Relaxed point defects in LiAgSiS3 (C2221)

Each is one defect in a periodic cell, named by the atoms that it adds and removes. Nearby atoms may have rearranged, and its site needn't be the most stable one. Unless it was free, the lattice is the bulk crystal's, which may come from another functional.

P in place of one S atom (Ag8Li8PS23Si8, charge +1), loosely relaxed in r2SCAN+rVV10:
48
Lattice="7.8528 -2.8767 -5.3565 7.8528 -2.8767 5.3565 -7.8528 -8.63 0" pbc="T T T"
S 2.406 -7.075 -4.238
S 1.975 -12.204 -3.957
S 5.562 -4.391 -3.753
P 0.481 -10.597 -3.718
Si 6.563 -8.617 -2.695
Li 1.422 -8.494 -2.576
Li 9.089 -5.744 -2.643
Ag 3.622 -5.556 -2.571
Si 6.63 -3.008 -2.628
Ag 3.956 -11.265 -2.358
S -2.352 -10.192 -1.624
S 5.367 -7.316 -1.609
S 5.503 -13.066 -1.481
S 7.893 -9.801 -1.39
S 0.034 -6.912 -1.325
S 7.795 -4.219 -1.189
S 10.206 -7.213 -1.111
S 2.268 -10.134 -0.969
S 2.209 -4.166 -1.033
Si -6.722 -8.429 -0.357
Li 6.561 -11.363 -0.174
Ag 4.337 -3.236 -0.243
Li -1.246 -8.671 -0.099
Ag 4.238 -8.843 0.02
Si 9.135 -8.616 -0.016
Li 6.405 -5.879 0.041
Ag -3.75 -5.76 0.038
Si 1.253 -5.705 0.02
Li -1.29 -2.938 -0.049
Si 1.23 -11.609 0.075
Ag 12.031 -5.897 0.081
S 2.422 -7.123 0.975
S 10.245 -4.339 1.119
S -0.071 -10.349 1.325
S 7.825 -7.443 1.298
S -0.016 -4.525 1.363
S -2.286 -7.17 1.51
S 5.619 -10.144 1.614
S 5.403 -4.331 1.648
Li 1.234 -8.543 2.492
Ag 3.742 -11.539 2.616
Li 9.066 -5.776 2.564
Si 6.513 -2.893 2.636
Si 6.61 -8.648 2.668
Ag 3.597 -5.854 2.743
S 5.471 -7.294 3.742
S 7.827 -4.104 3.918
S 2.377 -10.002 4.014

P in place of one S atom (Ag8Li8PS23Si8, atomic moments summing to 0.6 μB), relaxed in r2SCAN+rVV10:
48
Lattice="7.8528 -2.8767 -5.3565 7.8528 -2.8767 5.3565 -7.8528 -8.63 0" pbc="T T T"
S 2.382 -7.115 -4.263
P -0.002 -10.25 -4.017
S 5.531 -4.294 -3.771
Ag 3.741 -11.563 -2.689
Si 6.58 -8.623 -2.676
Li 1.279 -8.518 -2.665
Ag 3.726 -5.701 -2.673
Li 9.101 -5.721 -2.666
Si 6.601 -2.87 -2.663
S 5.472 -7.254 -1.573
S 5.534 -13.022 -1.543
S -2.408 -10.178 -1.526
S 7.855 -9.808 -1.329
S -0.041 -6.94 -1.33
S 7.835 -4.1 -1.295
S 2.312 -10.139 -1.161
S 10.184 -7.225 -1.114
S 2.312 -4.369 -1.099
Si 1.266 -11.532 -0.008
Li 6.552 -11.412 -0.022
Li -1.302 -8.662 -0.016
Ag 4.079 -8.655 -0.02
Si -6.602 -8.619 -0.015
Si 9.119 -8.614 0.006
Ag -3.72 -5.799 0.002
Si 1.228 -5.759 0.009
Li 6.557 -5.76 0.005
Ag 12.004 -5.82 0.012
Li -1.273 -2.861 -0.031
Ag 4.077 -2.924 0.037
S 2.313 -7.161 1.095
S 10.244 -4.274 1.077
S 2.337 -1.404 1.101
S 0.009 -10.323 1.336
S 7.85 -7.414 1.344
S -0.017 -4.543 1.344
S 5.473 -9.989 1.571
S -2.338 -7.159 1.592
S 5.488 -4.277 1.589
Ag 3.741 -11.553 2.688
Li 1.266 -8.644 2.705
Si 6.564 -8.608 2.671
Ag 3.676 -5.758 2.668
Li 9.152 -5.736 2.654
Si 6.602 -2.899 2.676
S 5.469 -7.24 3.781
S 7.875 -4.103 3.984
S 2.387 -10.143 4.213
